Relaxed surfaces of Cu3AsSe3S (Cm)

Miller indices refer to the conventional cell with roughly a = 7.8 Å, b = 7.8 Å, c = 6.7 Å, beta = 125.3°. A slab's termination, or an adsorbate's site, needn't be the most stable one. Unless it was free, the lattice is the bulk crystal's, which may come from another functional.

A (20-1) slab with OH added as an adsorbate (As3Cu9HOS3Se9), relaxed in RPBE with the first 12 atoms held:
26
Lattice="6.8609 0 0 -2.2272 6.4893 0 0 0 24.1265" pbc="T T F"
S 3.519 2.387 5.756
Se -1.15 5.72 5.86
Cu 3.116 0.322 6.313
Cu 5.341 3.437 6.313
Cu 2.447 3.151 7.563
Se 0.069 2.547 7.824
Se 2.247 5.598 7.824
As 6.84 0.015 7.883
Se 3.468 2.422 9.788
Cu -1.144 3.393 9.794
S -1.108 5.69 9.815
Cu 1.053 6.47 9.794
Cu 6.854 0.005 11.683
Se -0.081 2.466 11.791
As 2.318 3.244 11.84
Se 2.275 5.765 11.791
Se -1.062 5.657 13.679
S 3.457 2.43 13.769
Cu 3.465 0.104 13.869
Cu 5.66 3.178 13.869
Cu 2.022 3.455 15.22
As 6.749 0.08 15.548
Se -0.06 2.49 15.926
Se 2.259 5.737 15.926
O -1.343 5.858 16.898
H -1.739 6.141 17.742

A (20-1) slab with OH added as an adsorbate (As3Cu9HOS3Se9), relaxed in RPBE with the first 12 atoms held:
26
Lattice="6.8609 0 0 -2.2272 6.4893 0 0 0 24.1265" pbc="T T F"
Se -0.066 2.402 5.811
Se 2.34 5.772 5.811
As -2.16 6.442 5.766
Cu 2.03 3.449 6.41
Cu 3.416 0.126 7.78
Cu 5.623 3.217 7.78
S 3.469 2.422 7.86
Se -1.118 5.697 7.902
Se -0.077 2.455 9.847
As 2.287 3.266 9.788
Se 2.286 5.765 9.847
Cu -2.214 6.48 9.932
Se 3.505 2.397 11.793
Cu -1.115 3.422 11.845
S -1.132 5.71 11.834
Cu 1.04 6.432 11.85
As 6.841 0.023 13.799
Se 0.093 2.558 13.802
Se 2.252 5.583 13.823
Cu 2.484 3.123 13.914
Cu 3.103 0.279 15.32
Cu 5.445 3.494 15.339
S 3.572 2.392 15.787
Se -1.21 5.792 15.894
H 2.299 3.827 16.868
O 2.687 2.975 17.144

A (221) slab with OH added as an adsorbate (As10Cu30HOS10Se30), relaxed in RPBE with the first 48 atoms held:
82
Lattice="11.2506 0 0 0.0957 15.8207 0 0 0 22.2731" pbc="T T F"
Se 1.405 8.005 5.803
Se 7.031 8.005 5.803
As 2.901 9.944 5.791
As 8.526 9.944 5.791
Se 1.57 15.7 5.788
Se 7.195 15.7 5.788
Se 1.241 4.054 5.933
Se 6.866 4.054 5.933
S 1.419 11.666 5.964
S 7.044 11.666 5.964
Cu 2.424 13.62 6.4
Cu 8.049 13.62 6.4
Cu 2.288 1.947 6.46
Cu 7.914 1.947 6.46
Cu 2.475 6.035 6.58
Cu 8.101 6.035 6.58
Cu 5.629 7.88 7.775
Cu 11.254 7.88 7.775
Cu 5.687 11.772 7.824
Cu 11.312 11.772 7.824
Cu 0.3 15.778 7.81
Cu 5.925 15.778 7.81
Se 4.178 1.841 7.892
Se 9.804 1.841 7.892
As 5.51 4.012 7.922
As 11.136 4.012 7.922
S 4.241 6.027 7.936
S 9.867 6.027 7.936
Se 4.187 9.847 7.945
Se 9.812 9.847 7.945
Se 4.316 13.848 7.862
Se 9.941 13.848 7.862
Cu 2.847 5.93 9.791
Cu 8.472 5.93 9.791
Se 1.397 7.941 9.836
Se 7.023 7.941 9.836
S 1.33 0.017 9.877
S 6.956 0.017 9.877
Cu 2.69 1.868 9.88
Cu 8.315 1.868 9.88
Se 1.396 3.938 9.931
Se 7.021 3.938 9.931
Se 1.388 11.809 9.891
Se 7.013 11.809 9.891
As 2.793 13.875 9.9
As 8.418 13.875 9.9
Cu 2.884 9.882 9.983
Cu 8.509 9.882 9.983
Cu 5.726 0.036 11.84
Se 4.215 2.021 11.755
Se 9.767 1.996 11.81
Cu 0.059 0.047 11.852
Se 4.201 5.846 11.857
Se 9.808 5.829 11.87
As 11.182 7.935 11.881
As 5.57 7.951 11.888
S 4.261 9.981 11.856
S 9.881 9.966 11.857
Se 4.325 13.827 11.901
Se 9.934 13.822 11.919
Cu 0.05 3.9 12.037
Cu 5.732 3.935 12.021
Cu 0.113 11.78 12.051
Cu 5.752 11.779 12.056
Cu 2.486 9.921 13.208
Cu 8.113 9.929 13.226
Cu 2.342 5.839 13.345
Cu 7.951 5.809 13.369
Cu 2.441 13.934 13.367
Cu 8.053 13.995 13.384
As 2.663 2.054 13.701
S 7.068 3.824 13.864
S 1.382 3.912 13.913
Se 1.272 7.926 13.888
Se 6.919 7.919 13.888
Se 1.247 0.083 14.015
Se 6.903 0.213 13.983
As 8.531 2.064 13.991
Se 1.475 11.897 13.998
Se 7.139 11.921 13.982
H 4.554 1.696 14.994
O 3.724 2.195 15.149

A (221) slab with OH added as an adsorbate (As10Cu30HOS10Se30), relaxed in RPBE with the first 48 atoms held:
82
Lattice="11.2506 0 0 0.0957 15.8207 0 0 0 22.2731" pbc="T T F"
Se 1.275 0.21 5.822
Se 6.9 0.21 5.822
As 2.882 2.054 5.786
As 8.508 2.054 5.786
Se 1.538 11.923 5.811
Se 7.163 11.923 5.811
S 1.422 3.81 5.943
S 7.047 3.81 5.943
Se 1.294 7.913 5.903
Se 6.92 7.913 5.903
Cu 2.314 5.794 6.417
Cu 7.939 5.794 6.417
Cu 2.439 14 6.391
Cu 8.064 14 6.391
Cu 2.49 9.917 6.56
Cu 8.115 9.917 6.56
Cu 0.12 11.791 7.719
Cu 5.745 11.791 7.719
Cu 0.05 3.885 7.767
Cu 5.675 3.885 7.767
Cu 0.06 0.074 7.949
Cu 5.685 0.074 7.949
Se 4.184 5.821 7.903
Se 9.809 5.821 7.903
As 5.557 7.935 7.894
As 11.182 7.935 7.894
S 4.263 9.982 7.919
S 9.888 9.982 7.919
Se 4.321 13.844 7.858
Se 9.946 13.844 7.858
Se 4.141 1.997 7.968
Se 9.766 1.997 7.968
Se 1.396 3.938 9.842
Se 7.021 3.938 9.842
Cu 2.884 9.882 9.791
Cu 8.509 9.882 9.791
S 1.33 0.017 9.896
S 6.956 0.017 9.896
Cu 2.69 1.868 9.893
Cu 8.315 1.868 9.893
Se 1.397 7.941 9.938
Se 7.023 7.941 9.938
Se 1.388 11.809 9.882
Se 7.013 11.809 9.882
As 2.793 13.875 9.873
As 8.418 13.875 9.873
Cu 2.847 5.93 9.983
Cu 8.472 5.93 9.983
S 4.252 6.001 11.827
S 9.849 6.021 11.845
Se 4.27 9.839 11.779
Se 9.817 9.851 11.828
Se 4.178 1.837 11.885
Se 9.799 1.852 11.884
As 5.522 3.994 11.857
As 11.129 4.01 11.851
Se 4.318 13.87 11.902
Se 9.949 13.87 11.912
Cu 5.679 7.829 12.006
Cu 11.242 7.86 12.02
Cu 0.074 11.793 11.987
Cu 5.732 11.82 11.967
Cu 0.308 15.79 11.96
Cu 5.94 15.793 11.969
Cu 2.488 5.961 13.186
Cu 8.087 6.04 13.213
Cu 2.283 1.921 13.309
Cu 7.917 1.953 13.328
Cu 2.443 13.647 13.373
Cu 8.072 13.638 13.38
As 2.682 9.913 13.685
S 7.066 11.69 13.837
Se 1.223 4.023 13.857
Se 6.86 4.054 13.857
S 1.394 11.752 13.911
Se 1.379 7.876 14.014
Se 7.037 8.022 14.007
As 8.552 9.967 13.981
Se 1.514 15.697 14.015
Se 7.189 15.709 14
H 4.552 9.53 14.994
O 3.741 10.063 15.133

A (22-3) slab with OH added as an adsorbate (As10Cu30HOS10Se30), relaxed in RPBE with the first 48 atoms held:
82
Lattice="11.2506 0 0 -0.009 15.8825 0 0 0 22.1915" pbc="T T F"
Se 4.115 4.065 5.844
Se 9.74 4.065 5.844
As 2.474 5.868 5.842
As 8.099 5.868 5.842
S 3.953 0.018 5.901
S 9.578 0.018 5.901
Se 4.079 7.711 5.863
Se 9.704 7.711 5.863
Se 4.22 11.832 5.922
Se 9.845 11.832 5.922
Cu 3.121 1.983 6.384
Cu 8.747 1.983 6.384
Cu 3.105 9.781 6.423
Cu 8.73 9.781 6.423
Cu 3.167 13.931 6.433
Cu 8.792 13.931 6.433
Cu 5.323 15.86 7.672
Cu 10.948 15.86 7.672
Cu 5.53 7.664 7.819
Cu 11.155 7.664 7.819
Se 1.224 1.946 7.853
Se 6.85 1.946 7.853
Cu 5.52 4.066 7.857
Cu 11.145 4.066 7.857
S 1.345 5.873 7.935
S 6.97 5.873 7.935
Se 1.293 9.719 7.927
Se 6.919 9.719 7.927
Se 1.29 13.947 7.915
Se 6.915 13.947 7.915
As 5.531 11.82 7.952
As 11.156 11.82 7.952
Cu 2.664 5.894 9.775
Cu 8.289 5.894 9.775
Se 4.113 7.867 9.828
Se 9.738 7.867 9.828
As 2.697 1.901 9.916
As 8.323 1.901 9.916
Se 4.149 3.952 9.916
Se 9.774 3.952 9.916
Cu 2.795 9.953 9.882
Cu 8.42 9.953 9.882
S 4.126 11.852 9.901
S 9.751 11.852 9.901
Cu 2.805 13.731 9.878
Cu 8.431 13.731 9.878
Se 4.165 15.768 9.867
Se 9.79 15.768 9.867
S 1.263 1.917 11.843
S 6.882 1.92 11.848
Cu 5.428 11.896 11.85
Cu 10.995 11.881 11.842
Se 1.28 13.821 11.754
Se 6.972 13.825 11.798
Cu 11.151 0.007 11.926
Se 1.353 5.743 11.884
Se 6.985 5.752 11.885
As 5.594 7.865 11.854
As 11.201 7.852 11.859
Se 1.312 9.961 11.876
Se 6.971 9.976 11.897
Cu 5.55 15.857 11.95
Cu 5.459 3.764 12.044
Cu 11.079 3.763 12.05
Cu 3.003 1.826 13.265
Cu 8.619 1.811 13.267
Cu 3.271 5.872 13.312
Cu 8.891 5.893 13.328
Cu 3.204 9.82 13.297
Cu 8.865 9.887 13.341
S 4.287 7.874 13.699
S 9.898 7.898 13.704
As 2.813 13.825 13.698
Se 9.784 11.987 13.945
Se 9.762 15.72 13.946
Se 4.079 3.791 13.987
Se 9.672 3.795 13.972
Se 4.207 11.844 13.96
As 8.183 13.859 13.98
Se 4.179 15.801 14.016
H 0.925 13.377 14.966
O 1.735 13.903 15.139

A (22-3) slab with OH added as an adsorbate (As10Cu30HOS10Se30), relaxed in RPBE with the first 48 atoms held:
82
Lattice="11.2506 0 0 -0.009 15.8825 0 0 0 22.1915" pbc="T T F"
Se 4.04 3.783 5.731
Se 9.666 3.783 5.731
As 2.588 13.83 5.719
As 8.213 13.83 5.719
Se 4.17 11.967 5.785
Se 9.796 11.967 5.785
Se 4.16 15.693 5.761
Se 9.786 15.693 5.761
S 4.268 7.894 6.007
S 9.894 7.894 6.007
Cu 3.01 1.785 6.426
Cu 8.636 1.785 6.426
Cu 3.271 5.883 6.376
Cu 8.896 5.883 6.376
Cu 3.234 9.878 6.371
Cu 8.859 9.878 6.371
Cu 5.46 3.751 7.646
Cu 11.085 3.751 7.646
S 1.264 1.899 7.843
S 6.89 1.899 7.843
Se 1.356 5.741 7.808
Se 6.981 5.741 7.808
As 5.59 7.868 7.839
As 11.216 7.868 7.839
Se 1.333 9.986 7.795
Se 6.958 9.986 7.795
Cu 5.559 15.848 7.776
Cu 11.184 15.848 7.776
Cu 5.424 11.923 7.863
Cu 11.049 11.923 7.863
Se 1.347 13.828 7.896
Se 6.972 13.828 7.896
As 2.697 1.901 9.775
As 8.323 1.901 9.775
Se 4.149 3.952 9.776
Se 9.774 3.952 9.776
Cu 2.795 9.953 9.809
Cu 8.42 9.953 9.809
S 4.126 11.852 9.791
S 9.751 11.852 9.791
Cu 2.805 13.731 9.814
Cu 8.431 13.731 9.814
Se 4.165 15.768 9.825
Se 9.79 15.768 9.825
Cu 2.664 5.894 9.916
Cu 8.289 5.894 9.916
Se 4.113 7.867 9.864
Se 9.738 7.867 9.864
S 1.286 5.888 11.732
Se 1.27 9.742 11.741
As 5.53 11.824 11.741
As 11.143 11.838 11.747
Se 1.223 1.925 11.827
Se 6.867 1.924 11.845
Cu 11.115 4.032 11.841
S 6.965 5.877 11.758
Se 6.919 9.73 11.763
Se 1.293 13.948 11.777
Se 6.925 13.937 11.781
Cu 5.535 4.034 11.854
Cu 5.529 7.689 11.906
Cu 11.106 7.697 11.889
Cu 5.329 15.843 12.017
Cu 10.941 15.841 12.023
Cu 3.077 9.819 13.244
Cu 3.12 1.937 13.29
Cu 8.765 1.979 13.313
Cu 8.718 9.797 13.279
Cu 3.165 13.931 13.263
Cu 8.794 13.942 13.276
As 2.727 5.873 13.589
S 9.605 0.018 13.816
As 8.073 5.878 13.847
Se 4.233 11.836 13.782
Se 9.845 11.838 13.785
S 3.992 15.88 13.817
Se 4.174 3.949 13.912
Se 9.74 4.076 13.875
Se 9.677 7.724 13.856
Se 4.124 7.826 13.914
H 0.779 5.471 14.782
O 1.62 5.925 15.004

A (22-3) slab with O2H added as an adsorbate (As10Cu30HO2S10Se30), relaxed in RPBE with the first 48 atoms held:
83
Lattice="11.2506 0 0 -0.009 15.8825 0 0 0 22.1915" pbc="T T F"
Se 4.115 4.065 5.844
Se 9.74 4.065 5.844
As 2.474 5.868 5.842
As 8.099 5.868 5.842
S 3.953 0.018 5.901
S 9.578 0.018 5.901
Se 4.079 7.711 5.863
Se 9.704 7.711 5.863
Se 4.22 11.832 5.922
Se 9.845 11.832 5.922
Cu 3.121 1.983 6.384
Cu 8.747 1.983 6.384
Cu 3.105 9.781 6.423
Cu 8.73 9.781 6.423
Cu 3.167 13.931 6.433
Cu 8.792 13.931 6.433
Cu 5.323 15.86 7.672
Cu 10.948 15.86 7.672
Cu 5.53 7.664 7.819
Cu 11.155 7.664 7.819
Se 1.224 1.946 7.853
Se 6.85 1.946 7.853
Cu 5.52 4.066 7.857
Cu 11.145 4.066 7.857
S 1.345 5.873 7.935
S 6.97 5.873 7.935
Se 1.293 9.719 7.927
Se 6.919 9.719 7.927
Se 1.29 13.947 7.915
Se 6.915 13.947 7.915
As 5.531 11.82 7.952
As 11.156 11.82 7.952
Cu 2.664 5.894 9.775
Cu 8.289 5.894 9.775
Se 4.113 7.867 9.828
Se 9.738 7.867 9.828
As 2.697 1.901 9.916
As 8.323 1.901 9.916
Se 4.149 3.952 9.916
Se 9.774 3.952 9.916
Cu 2.795 9.953 9.882
Cu 8.42 9.953 9.882
S 4.126 11.852 9.901
S 9.751 11.852 9.901
Cu 2.805 13.731 9.878
Cu 8.431 13.731 9.878
Se 4.165 15.768 9.867
Se 9.79 15.768 9.867
S 1.268 1.917 11.845
S 6.888 1.925 11.843
Cu 5.428 11.884 11.841
Cu 10.998 11.904 11.844
Se 1.307 13.822 11.795
Se 6.959 13.82 11.784
Se 1.352 5.743 11.881
Se 6.988 5.754 11.886
As 5.589 7.86 11.854
As 11.203 7.854 11.858
Se 1.308 9.971 11.873
Se 6.967 9.964 11.896
Cu 5.561 15.865 11.93
Cu 11.155 15.879 11.915
Cu 5.459 3.771 12.043
Cu 11.079 3.76 12.051
Cu 3.019 1.836 13.255
Cu 8.62 1.826 13.272
Cu 3.266 5.878 13.311
Cu 8.896 5.883 13.33
Cu 3.199 9.82 13.288
Cu 8.853 9.868 13.341
S 4.286 7.877 13.701
S 9.899 7.891 13.701
As 2.901 13.815 13.725
Se 9.759 11.968 13.929
Se 9.725 15.692 13.916
Se 4.086 3.802 13.989
Se 9.687 3.793 13.985
Se 4.238 11.825 13.982
As 8.153 13.812 13.966
Se 4.225 15.828 14
O 1.904 13.662 15.291
H 0.444 14.908 15.35
O 1.365 14.955 15.706

A (22-3) slab with O2H added as an adsorbate (As10Cu30HO2S10Se30), relaxed in RPBE with the first 48 atoms held:
83
Lattice="11.2506 0 0 -0.009 15.8825 0 0 0 22.1915" pbc="T T F"
Se 4.115 4.065 5.844
Se 9.74 4.065 5.844
As 2.474 5.868 5.842
As 8.099 5.868 5.842
S 3.953 0.018 5.901
S 9.578 0.018 5.901
Se 4.079 7.711 5.863
Se 9.704 7.711 5.863
Se 4.22 11.832 5.922
Se 9.845 11.832 5.922
Cu 3.121 1.983 6.384
Cu 8.747 1.983 6.384
Cu 3.105 9.781 6.423
Cu 8.73 9.781 6.423
Cu 3.167 13.931 6.433
Cu 8.792 13.931 6.433
Cu 5.323 15.86 7.672
Cu 10.948 15.86 7.672
Cu 5.53 7.664 7.819
Cu 11.155 7.664 7.819
Se 1.224 1.946 7.853
Se 6.85 1.946 7.853
Cu 5.52 4.066 7.857
Cu 11.145 4.066 7.857
S 1.345 5.873 7.935
S 6.97 5.873 7.935
Se 1.293 9.719 7.927
Se 6.919 9.719 7.927
Se 1.29 13.947 7.915
Se 6.915 13.947 7.915
As 5.531 11.82 7.952
As 11.156 11.82 7.952
Cu 2.664 5.894 9.775
Cu 8.289 5.894 9.775
Se 4.113 7.867 9.828
Se 9.738 7.867 9.828
As 2.697 1.901 9.916
As 8.323 1.901 9.916
Se 4.149 3.952 9.916
Se 9.774 3.952 9.916
Cu 2.795 9.953 9.882
Cu 8.42 9.953 9.882
S 4.126 11.852 9.901
S 9.751 11.852 9.901
Cu 2.805 13.731 9.878
Cu 8.431 13.731 9.878
Se 4.165 15.768 9.867
Se 9.79 15.768 9.867
S 1.265 1.916 11.84
S 6.892 1.932 11.847
Cu 5.439 11.894 11.838
Cu 10.978 11.871 11.85
Se 1.288 13.81 11.788
Se 6.97 13.826 11.79
Cu 11.151 0.005 11.931
Se 1.353 5.742 11.883
Se 6.983 5.755 11.884
As 11.201 7.85 11.859
As 5.588 7.862 11.853
Se 1.311 9.962 11.878
Se 6.969 9.967 11.897
Cu 5.578 15.868 11.922
Cu 5.458 3.773 12.044
Cu 11.079 3.763 12.051
Cu 3.017 1.835 13.249
Cu 8.63 1.796 13.266
Cu 3.27 5.869 13.313
Cu 8.893 5.878 13.328
Cu 3.2 9.821 13.301
Cu 8.856 9.875 13.341
S 4.283 7.872 13.701
S 9.892 7.889 13.7
As 2.878 13.806 13.671
Se 9.765 11.969 13.939
Se 9.763 15.705 13.949
Se 4.091 3.792 13.996
Se 9.678 3.785 13.979
Se 4.246 11.825 13.969
As 8.182 13.841 13.972
Se 4.212 15.819 13.994
O 1.621 13.812 15.051
O 2.326 13.798 16.338
H 2.269 14.745 16.581

A (22-3) slab with O2H added as an adsorbate (As10Cu30HO2S10Se30), relaxed in RPBE with the first 48 atoms held:
83
Lattice="11.2506 0 0 -0.009 15.8825 0 0 0 22.1915" pbc="T T F"
Se 4.04 3.783 5.731
Se 9.666 3.783 5.731
As 2.588 13.83 5.719
As 8.213 13.83 5.719
Se 4.17 11.967 5.785
Se 9.796 11.967 5.785
Se 4.16 15.693 5.761
Se 9.786 15.693 5.761
S 4.268 7.894 6.007
S 9.894 7.894 6.007
Cu 3.01 1.785 6.426
Cu 8.636 1.785 6.426
Cu 3.271 5.883 6.376
Cu 8.896 5.883 6.376
Cu 3.234 9.878 6.371
Cu 8.859 9.878 6.371
Cu 5.46 3.751 7.646
Cu 11.085 3.751 7.646
S 1.264 1.899 7.843
S 6.89 1.899 7.843
Se 1.356 5.741 7.808
Se 6.981 5.741 7.808
As 5.59 7.868 7.839
As 11.216 7.868 7.839
Se 1.333 9.986 7.795
Se 6.958 9.986 7.795
Cu 5.559 15.848 7.776
Cu 11.184 15.848 7.776
Cu 5.424 11.923 7.863
Cu 11.049 11.923 7.863
Se 1.347 13.828 7.896
Se 6.972 13.828 7.896
As 2.697 1.901 9.775
As 8.323 1.901 9.775
Se 4.149 3.952 9.776
Se 9.774 3.952 9.776
Cu 2.795 9.953 9.809
Cu 8.42 9.953 9.809
S 4.126 11.852 9.791
S 9.751 11.852 9.791
Cu 2.805 13.731 9.814
Cu 8.431 13.731 9.814
Se 4.165 15.768 9.825
Se 9.79 15.768 9.825
Cu 2.664 5.894 9.916
Cu 8.289 5.894 9.916
Se 4.113 7.867 9.864
Se 9.738 7.867 9.864
S 6.955 5.868 11.747
Se 1.275 9.737 11.743
As 5.529 11.828 11.742
As 11.146 11.835 11.747
Se 1.222 1.931 11.823
Se 6.856 1.91 11.839
Cu 5.536 4.022 11.837
Cu 11.12 4.052 11.847
S 1.313 5.886 11.764
Se 6.921 9.739 11.758
Se 1.291 13.948 11.776
Se 6.923 13.937 11.78
Cu 5.539 7.691 11.886
Cu 11.124 7.681 11.874
Cu 5.317 15.836 12.019
Cu 10.94 15.842 12.024
Cu 3.086 9.829 13.237
Cu 3.115 1.935 13.284
Cu 8.745 1.964 13.313
Cu 8.714 9.806 13.283
Cu 3.163 13.938 13.262
Cu 8.79 13.927 13.276
As 2.815 5.872 13.615
S 3.999 0.001 13.825
S 9.594 0.008 13.81
As 8.047 5.832 13.841
Se 9.645 7.703 13.821
Se 4.233 11.846 13.784
Se 9.856 11.834 13.792
Se 4.2 3.931 13.925
Se 9.717 4.054 13.859
Se 4.17 7.856 13.903
O 1.785 5.703 15.156
H 0.353 6.978 15.241
O 1.276 6.999 15.595
